Relaxed structures: Pbam PbZrO3(001) on P-4m2 InGaAs2(001) [zincblende (100)]

1 cell of PbZrO3(001) on 4 of InGaAs2(001), with [100] along [110]; the film is strained by −0.7% and −1.1% in the plane and +0.9% along its normal. The learned potential PET-MAD placed the film on the substrate, for up to three pairs of terminations. DFT then relaxed up to 6 Å on each side of the interface, with the rest of the substrate held and the rest of the film rigid, and the same atoms of each slab alone.

The strained slab of Pbam PbZrO3(001) alone (72 O, 24 Pb and 24 Zr atoms), relaxed in r2SCAN+rVV10:
120
Lattice="4.1287 4.1287 0 -8.2574 8.2574 0 0 0 38.4" pbc="T T F"
O 0.009 4.139 7.509
O -6.192 6.206 7.503
O -2.063 2.082 7.725
O -4.126 8.268 7.725
Zr -0.062 2.175 7.993
Zr 0.063 6.103 7.991
Zr -4.229 6.266 7.989
Zr -4.026 10.27 7.991
O 2.109 2.157 8.181
O -2.106 6.114 8.173
O -0.086 8.225 8.175
O -8.172 8.311 8.178
Pb 2.13 3.962 9.813
Pb -2.131 4.314 9.809
Pb -1.888 8.199 9.81
Pb -6.367 8.337 9.811
O -0.134 2.471 9.933
O 0.134 5.812 9.931
O -4.523 6.336 9.928
O -3.73 10.196 9.93
O 2.094 2.248 11.669
O -2.093 6.031 11.672
O -0.174 8.239 11.679
O -8.087 8.296 11.672
Zr -0.033 2.06 12.013
Zr -4.114 6.235 12.007
Zr 0.034 6.217 12.011
Zr -4.141 10.3 12.009
O -2.064 2.071 12.241
O -4.127 8.268 12.237
O -0.004 4.14 12.392
O -6.192 6.205 12.39
O 0.372 1.917 14.059
Pb 1.861 3.965 14.058
Pb -1.859 4.313 14.06
O -3.965 5.863 14.059
O -0.37 6.363 14.059
Pb -6.341 8.054 14.06
Pb -1.907 8.469 14.061
O -4.293 10.677 14.059
O 0 4.14 15.727
O -6.192 6.208 15.729
O -2.063 2.072 15.937
O -4.127 8.268 15.952
Zr -0.032 2.051 16.12
Zr -4.101 6.229 16.121
Zr 0.036 6.229 16.121
Zr -4.152 10.305 16.121
O 2.097 2.303 16.391
O -2.094 5.973 16.388
O -0.235 8.236 16.382
O -8.028 8.3 16.385
O -0.052 2.532 18.191
Pb 1.945 3.937 18.189
Pb -1.935 4.338 18.193
O 0.051 5.753 18.191
O -4.586 6.243 18.191
Pb -6.37 8.13 18.19
Pb -1.884 8.396 18.193
O -3.67 10.289 18.191
O 2.097 2.309 19.993
O -2.094 5.972 19.994
O -0.234 8.236 20
O -8.024 8.3 19.995
Zr -0.031 2.051 20.262
Zr -4.102 6.23 20.261
Zr 0.036 6.228 20.261
Zr -4.152 10.305 20.262
O -2.063 2.069 20.445
O -4.127 8.268 20.429
O -0.004 4.14 20.656
O -6.192 6.205 20.653
O 0.372 1.917 22.323
Pb 1.861 3.965 22.322
Pb -1.859 4.313 22.324
O -3.965 5.863 22.323
O -0.37 6.363 22.323
Pb -6.341 8.054 22.323
Pb -1.907 8.469 22.324
O -4.293 10.677 22.322
O 0 4.14 23.991
O -6.192 6.208 23.993
O -2.063 2.072 24.2
O -4.127 8.268 24.215
Zr -0.032 2.051 24.384
Zr -4.101 6.229 24.385
Zr 0.036 6.229 24.385
Zr -4.152 10.305 24.385
O -0.235 8.236 24.645
O -8.028 8.3 24.649
O 2.097 2.303 24.655
O -2.094 5.973 24.651
Pb 1.977 3.95 26.44
Pb -1.952 4.32 26.444
O 0.119 5.669 26.424
O -4.665 6.319 26.426
Pb -6.377 8.175 26.439
Pb -1.89 8.378 26.443
O 0.03 2.439 26.507
O -3.764 10.364 26.509
O -2.132 6.237 27.929
O 0.035 8.202 27.93
O 2.106 2.617 28.449
Zr -4.092 6.205 28.446
Zr 0.005 6.242 28.445
O -7.715 8.309 28.451
Zr -0.116 2.091 28.581
Zr -4.115 10.215 28.583
O 2.017 5.852 28.721
O -4.486 8.219 28.718
O -0.456 4.159 28.966
O -2.046 9.87 28.961
O -3.714 5.521 30.393
O -0.684 6.622 30.391
Pb 1.995 3.692 30.535
Pb -6.637 8.198 30.533
O 0.488 1.9 30.558
O -4.304 10.815 30.558
Pb -1.685 4.667 30.879
Pb -1.539 8.649 30.881

The interface (32 As, 16 Ga, 16 In, 72 O, 24 Pb and 24 Zr atoms), relaxed in r2SCAN+rVV10:
184
Lattice="4.1287 4.1287 0 -8.2574 8.2574 0 0 0 60.48" pbc="T T F"
As -2.066 3.893 6.887
As 2.06 4.356 6.886
Ga -2.064 6.188 6.854
As -6.194 8.022 6.887
As -2.068 8.484 6.886
Ga -6.193 10.317 6.854
In -0.003 4.122 8.577
In 4.126 4.124 8.574
In -4.131 8.251 8.577
In -0.003 8.253 8.574
As -0.003 2.058 10.195
As -4.132 6.186 10.195
As 0.005 6.189 10.195
As -4.124 10.318 10.195
Ga -2.064 2.064 11.548
Ga 2.064 2.064 11.548
Ga -6.193 6.193 11.548
Ga -2.064 6.193 11.548
As -2.064 4.129 12.911
As 2.064 4.129 12.911
As -6.193 8.257 12.911
As -2.064 8.257 12.911
In 0 0 14.513
In -4.129 4.129 14.513
In 0 4.129 14.513
In -4.129 8.257 14.513
As 0 2.064 16.115
As -4.129 6.193 16.115
As 0 6.193 16.115
As -4.129 10.322 16.115
Ga -2.064 2.064 17.477
Ga 2.064 2.064 17.477
Ga -6.193 6.193 17.477
Ga -2.064 6.193 17.477
As -2.064 4.129 18.84
As 2.064 4.129 18.84
As -6.193 8.257 18.84
As -2.064 8.257 18.84
In 0 0 20.442
In -4.129 4.129 20.442
In 0 4.129 20.442
In -4.129 8.257 20.442
As 0 2.064 22.044
As -4.129 6.193 22.044
As 0 6.193 22.044
As -4.129 10.322 22.044
Ga -2.064 2.064 23.407
Ga 2.064 2.064 23.407
Ga -6.193 6.193 23.407
Ga -2.064 6.193 23.407
As -2.058 4.12 24.76
As 2.056 4.136 24.761
As -6.185 8.249 24.762
As -2.071 8.267 24.76
In 0 0 26.343
In -4.129 4.128 26.343
In -0.002 4.126 26.372
In -4.126 8.26 26.372
As 0.236 2.048 27.982
As -3.894 6.18 27.974
As -0.236 6.206 27.973
As -4.364 10.337 27.983
Ga -6.193 6.228 28.563
Ga 2.065 6.169 28.559
O 2.063 6.123 30.439
O -6.188 6.309 30.442
Zr 0.059 2.126 30.944
O -0.096 4.129 30.909
Zr -4.094 6.227 30.93
Zr -0.031 6.171 30.931
O -3.98 8.272 30.919
Zr -4.191 10.278 30.945
O -0.017 8.265 31.123
O -6.193 10.313 31.223
O 4.122 4.133 31.254
O -2.063 6.186 31.288
Pb -2.037 8.217 32.817
O -0.441 2.189 32.919
Pb -2.1 4.189 32.856
Pb 2.246 4.238 32.917
O 0.386 6.084 32.903
O -4.516 6.312 32.902
Pb -6.383 8.164 32.907
O -3.691 10.21 32.919
O -2.065 6.21 34.516
O -8.248 8.264 34.584
O 2.063 2.082 34.747
O -4.105 4.134 34.846
Zr 0.013 2.088 34.987
Zr -4.128 6.186 34.964
Zr -0.006 6.214 34.965
Zr -4.143 10.309 34.987
O -0.231 4.103 35.204
O -3.928 8.293 35.218
O 2.024 5.967 35.285
O -6.156 6.404 35.296
O 0.047 1.62 37.036
Pb -1.888 4.263 37.038
Pb 2.189 4.334 37.038
O -3.674 6.156 37.036
O -0.462 6.239 37.036
Pb -6.316 8.061 37.035
Pb -2.245 8.126 37.035
O -4.184 10.785 37.036
O -0.238 4.103 38.845
O 2.03 5.967 38.839
O -6.165 6.434 38.839
O -3.9 8.296 38.84
Zr 0.032 2.095 39.106
Zr -4.156 6.172 39.107
Zr 0.023 6.225 39.106
Zr -4.164 10.303 39.107
O 2.062 2.065 39.291
O -4.132 4.135 39.274
O 4.12 4.135 39.501
O -2.067 6.201 39.499
O -0.374 2.23 41.168
Pb -1.911 4.336 41.169
Pb 2.265 4.309 41.169
O 0.159 5.859 41.168
O -4.297 6.543 41.167
Pb -2.217 8.05 41.169
Pb -6.401 8.089 41.167
O -3.761 10.169 41.168
O -0.004 0.007 42.836
O -2.068 6.204 42.838
O 2.062 2.068 43.045
O -4.131 4.135 43.06
Zr 0.031 2.096 43.23
Zr -4.156 6.172 43.23
Zr 0.023 6.225 43.23
Zr -4.165 10.303 43.229
O -0.239 4.103 43.49
O 2.03 5.968 43.497
O -6.164 6.428 43.5
O -3.904 8.296 43.494
O 0.047 1.62 45.299
Pb -1.888 4.263 45.301
Pb 2.189 4.334 45.301
O -3.674 6.156 45.3
O -0.462 6.239 45.3
Pb -6.316 8.061 45.298
Pb -2.245 8.126 45.298
O -4.184 10.785 45.3
O -0.238 4.103 47.108
O 2.03 5.967 47.103
O -6.165 6.434 47.102
O -3.9 8.296 47.104
Zr 0.032 2.095 47.369
Zr -4.156 6.172 47.371
Zr 0.023 6.225 47.369
Zr -4.164 10.303 47.371
O -4.132 4.135 47.538
O 2.062 2.065 47.554
O 4.12 4.135 47.764
O -2.067 6.201 47.762
O -0.357 2.256 49.431
Pb -1.914 4.341 49.417
Pb 2.268 4.292 49.418
O 0.182 5.854 49.431
O -4.318 6.548 49.432
Pb -6.41 8.104 49.416
Pb -2.223 8.052 49.416
O -3.776 10.145 49.431
O -0.004 0.005 50.947
O -2.068 6.201 50.95
O 2.061 2.066 51.416
O -4.13 4.135 51.429
Zr 0.002 2.081 51.501
Zr -4.143 6.197 51.504
Zr 0.006 6.204 51.502
Zr -4.14 10.319 51.502
O -0.444 4.073 51.799
O 1.999 5.759 51.805
O -6.136 6.638 51.809
O -3.694 8.325 51.804
O 0.097 1.416 53.481
O -3.48 6.1 53.484
O -0.659 6.293 53.481
O -4.237 10.982 53.482
Pb 2.368 4.309 53.648
Pb -1.907 4.44 53.637
Pb -2.235 7.952 53.644
Pb -6.509 8.092 53.648

The strained slab of Pbam PbZrO3(001) alone (72 O, 24 Pb and 24 Zr atoms), relaxed in r2SCAN+rVV10:
120
Lattice="4.1287 4.1287 0 -8.2574 8.2574 0 0 0 38.4" pbc="T T F"
O -6.216 6.229 7.64
O -4.097 8.242 7.648
O -0.217 4.164 7.815
O 2.094 5.988 7.804
O 2.088 2.208 8.029
O -3.989 4.16 8.023
Zr -4.269 6.266 8.048
Zr 0.017 2.148 8.062
Zr 0.082 6.216 8.057
Zr -4.063 10.191 8.052
O -2.059 6.271 8.313
O -8.191 8.268 8.321
Pb 2.247 4.151 9.7
Pb -2.049 4.311 9.679
O -0.168 2.295 10.001
O 0.229 6.047 9.999
O -4.37 6.46 10.005
Pb -2.102 8.013 10.047
O -3.863 10.085 10.007
Pb -6.441 8.229 10.062
O 4.084 4.121 11.622
O -2.078 6.163 11.624
O -6.204 10.208 11.927
O -0.118 8.254 11.951
Zr -0.008 2.094 12.092
Zr -4.146 6.154 12.092
Zr 0.018 6.19 12.088
Zr -4.175 10.308 12.098
O -6.167 6.474 12.323
O -3.857 8.29 12.325
O -0.155 4.103 12.396
O 2.03 6.047 12.401
O 0.047 1.62 14.141
Pb -1.888 4.263 14.143
Pb 2.189 4.333 14.143
O -3.674 6.155 14.141
O -0.461 6.238 14.141
Pb -6.316 8.061 14.14
Pb -2.245 8.125 14.14
O -4.184 10.784 14.141
O 2.03 5.967 15.945
O -6.165 6.433 15.944
O -3.9 8.295 15.946
O -0.238 4.102 15.95
Zr 0.032 2.095 16.211
Zr -4.156 6.171 16.212
Zr 0.023 6.225 16.211
Zr -4.164 10.303 16.213
O 2.062 2.064 16.396
O -4.131 4.134 16.379
O 4.12 4.134 16.606
O -2.067 6.2 16.604
O -0.374 2.23 18.273
Pb -1.911 4.335 18.275
Pb 2.265 4.308 18.274
O 0.16 5.858 18.273
O -4.297 6.543 18.273
Pb -2.216 8.049 18.274
Pb -6.401 8.088 18.272
O -3.761 10.169 18.273
O -0.004 0.006 19.941
O -2.067 6.203 19.943
O 2.062 2.067 20.151
O -4.131 4.134 20.166
Zr 0.032 2.095 20.336
Zr -4.156 6.171 20.335
Zr 0.023 6.224 20.335
Zr -4.165 10.303 20.334
O -0.239 4.102 20.596
O 2.03 5.968 20.602
O -6.164 6.427 20.605
O -3.904 8.295 20.6
O 0.047 1.62 22.405
Pb -1.888 4.263 22.407
Pb 2.189 4.333 22.407
O -3.674 6.155 22.405
O -0.461 6.238 22.405
Pb -6.316 8.061 22.404
Pb -2.245 8.125 22.404
O -4.184 10.784 22.405
O -0.238 4.102 24.214
O 2.03 5.967 24.209
O -6.165 6.433 24.208
O -3.9 8.295 24.209
Zr 0.032 2.095 24.475
Zr -4.156 6.171 24.476
Zr 0.023 6.225 24.475
Zr -4.164 10.303 24.476
O -4.131 4.134 24.643
O 2.062 2.064 24.66
O 4.12 4.134 24.87
O -2.067 6.2 24.868
O -0.357 2.255 26.537
Pb -1.913 4.341 26.523
Pb 2.268 4.291 26.523
O 0.182 5.853 26.537
O -4.317 6.547 26.537
Pb -6.41 8.104 26.522
Pb -2.223 8.051 26.522
O -3.775 10.144 26.537
O -0.004 0.004 28.052
O -2.068 6.2 28.055
O 2.061 2.066 28.521
O -4.13 4.135 28.534
Zr 0.002 2.08 28.606
Zr -4.143 6.196 28.61
Zr 0.006 6.204 28.607
Zr -4.14 10.318 28.607
O -0.443 4.072 28.905
O 1.999 5.759 28.911
O -6.136 6.638 28.914
O -3.694 8.324 28.909
O 0.097 1.415 30.586
O -3.479 6.099 30.59
O -0.659 6.293 30.587
O -4.236 10.981 30.587
Pb -1.906 4.439 30.742
Pb -2.234 7.951 30.749
Pb 2.368 4.309 30.753
Pb -6.509 8.091 30.753

The interface (32 As, 16 Ga, 16 In, 72 O, 24 Pb and 24 Zr atoms), relaxed in r2SCAN+rVV10:
184
Lattice="4.1287 4.1287 0 -8.2574 8.2574 0 0 0 60.48" pbc="T T F"
In 0 0.005 6.804
In -4.129 4.133 6.804
As 0.001 2.473 7.054
As 0.002 5.793 7.056
As -4.128 6.602 7.054
As -4.127 9.921 7.056
Ga -2.065 2.064 8.505
Ga 2.063 2.063 8.505
Ga -2.065 6.191 8.505
Ga -2.065 10.321 8.505
As -2.076 4.127 9.903
As 2.077 4.128 9.901
As -6.205 8.255 9.903
As -2.051 8.256 9.901
In 0 0 11.499
In -4.129 4.129 11.499
In 0 4.129 11.499
In -4.129 8.257 11.499
As 0 2.064 13.101
As -4.129 6.193 13.101
As 0 6.193 13.101
As -4.129 10.322 13.101
Ga -2.064 2.064 14.464
Ga 2.064 2.064 14.464
Ga -6.193 6.193 14.464
Ga -2.064 6.193 14.464
As -2.064 4.129 15.827
As 2.064 4.129 15.827
As -6.193 8.257 15.827
As -2.064 8.257 15.827
In 0 0 17.429
In -4.129 4.129 17.429
In 0 4.129 17.429
In -4.129 8.257 17.429
As 0 2.064 19.03
As -4.129 6.193 19.03
As 0 6.193 19.03
As -4.129 10.322 19.03
Ga -2.064 2.064 20.393
Ga 2.064 2.064 20.393
Ga -6.193 6.193 20.393
Ga -2.064 6.193 20.393
As -2.064 4.129 21.756
As 2.064 4.129 21.756
As -6.193 8.257 21.756
As -2.064 8.257 21.756
In 0 0 23.358
In -4.129 4.129 23.358
In 0 4.129 23.358
In -4.129 8.257 23.358
As -0.011 2.085 24.949
As -4.133 6.215 24.949
As 0.011 6.174 24.949
As -4.126 10.301 24.949
Ga 2.058 2.066 26.314
Ga -2.058 6.194 26.313
Ga -2.066 10.322 26.339
Ga -2.065 2.066 26.351
As 2.451 4.106 27.74
As -2.452 4.157 27.74
As -1.669 8.243 27.739
As -6.592 8.274 27.737
In -4.131 8.253 28.248
In -0.001 4.127 28.304
O -0.007 4.097 30.449
O -4.134 8.236 30.377
O 2.015 6.19 30.521
O -2.093 10.321 30.677
Zr -2.106 4.071 30.794
Zr 2.101 4.185 30.797
Zr -6.224 8.211 30.797
Zr -2.042 8.304 30.797
O -2.13 6.168 31.032
O -6.11 10.344 31.031
O 0.021 0.104 31.117
O -0.032 8.19 31.124
Pb 0.018 1.961 32.733
Pb -3.947 6.253 32.711
Pb -0.001 6.305 32.714
Pb -4.311 10.261 32.712
O -1.881 3.785 32.772
O 1.87 4.463 32.773
O -5.763 8.172 32.767
O -2.506 8.343 32.767
O 0.021 0.21 34.518
O -0.028 8.054 34.516
O -6.013 10.347 34.549
O -2.257 6.169 34.556
Zr -2.038 4.149 34.843
Zr 2.033 4.11 34.846
Zr -6.221 8.226 34.841
Zr -2.04 8.287 34.838
O -2.067 10.322 35.037
O -0.004 4.125 35.068
O 2.056 6.194 35.227
O -4.131 8.26 35.225
Pb -0.208 1.891 36.893
O 2.432 3.971 36.894
O -2.438 4.29 36.894
Pb -3.975 6.395 36.895
Pb 0.201 6.368 36.895
O -1.905 7.918 36.894
O -6.362 8.603 36.894
Pb -4.281 10.109 36.895
O 2.061 6.195 38.562
O -4.132 8.263 38.564
O -0.003 4.127 38.772
O -2.066 10.323 38.786
Zr 2.028 4.105 38.955
Zr -2.033 4.155 38.956
Zr -6.22 8.231 38.956
Zr -2.041 8.284 38.956
O 0.029 0.229 39.226
O -2.303 6.162 39.217
O -0.034 8.027 39.223
O -5.968 10.355 39.22
Pb -0.123 1.863 41.024
O -2.018 3.679 41.026
O 2.009 4.587 41.026
Pb -3.952 6.323 41.028
Pb 0.125 6.393 41.028
O -5.738 8.215 41.026
O -2.526 8.298 41.026
Pb -4.309 10.185 41.025
O 0.029 0.236 42.828
O -2.302 6.162 42.835
O -0.034 8.027 42.829
O -5.964 10.355 42.83
Zr 2.029 4.105 43.097
Zr -2.033 4.154 43.095
Zr -6.221 8.231 43.097
Zr -2.041 8.285 43.095
O -0.003 4.124 43.28
O -2.067 10.323 43.264
O 2.056 6.194 43.491
O -4.131 8.26 43.488
Pb -0.208 1.891 45.156
O 2.432 3.971 45.158
O -2.438 4.29 45.158
Pb -3.975 6.395 45.159
Pb 0.201 6.368 45.159
O -1.905 7.918 45.157
O -6.362 8.603 45.157
Pb -4.281 10.109 45.158
O 2.061 6.195 46.826
O -4.132 8.263 46.827
O -0.003 4.127 47.035
O -2.066 10.323 47.05
Zr 2.028 4.105 47.219
Zr -2.033 4.155 47.22
Zr -6.22 8.231 47.22
Zr -2.041 8.284 47.22
O 0.029 0.229 47.49
O -2.303 6.162 47.48
O -0.034 8.027 47.486
O -5.968 10.355 47.484
Pb -0.092 1.876 49.275
O -1.949 3.595 49.259
O 2.091 4.494 49.342
Pb -3.958 6.304 49.278
Pb 0.109 6.374 49.279
O -5.833 8.29 49.344
O -2.605 8.373 49.26
Pb -4.316 10.23 49.274
O -2.033 6.128 50.765
O -0.072 8.292 50.764
O 0.037 0.543 51.284
Zr -2.063 4.168 51.28
Zr -2.032 8.26 51.281
O -5.655 10.364 51.286
Zr 1.944 4.146 51.416
Zr -6.184 8.141 51.417
O -0.051 3.779 51.556
O -2.426 10.274 51.553
O 1.605 6.214 51.801
O -4.115 7.797 51.796
O -2.753 4.548 53.226
O -1.654 7.575 53.228
Pb -0.074 1.618 53.37
O 2.548 3.955 53.393
O -6.373 8.741 53.393
Pb -4.577 10.253 53.368
Pb -3.608 6.575 53.716
Pb 0.375 6.722 53.714
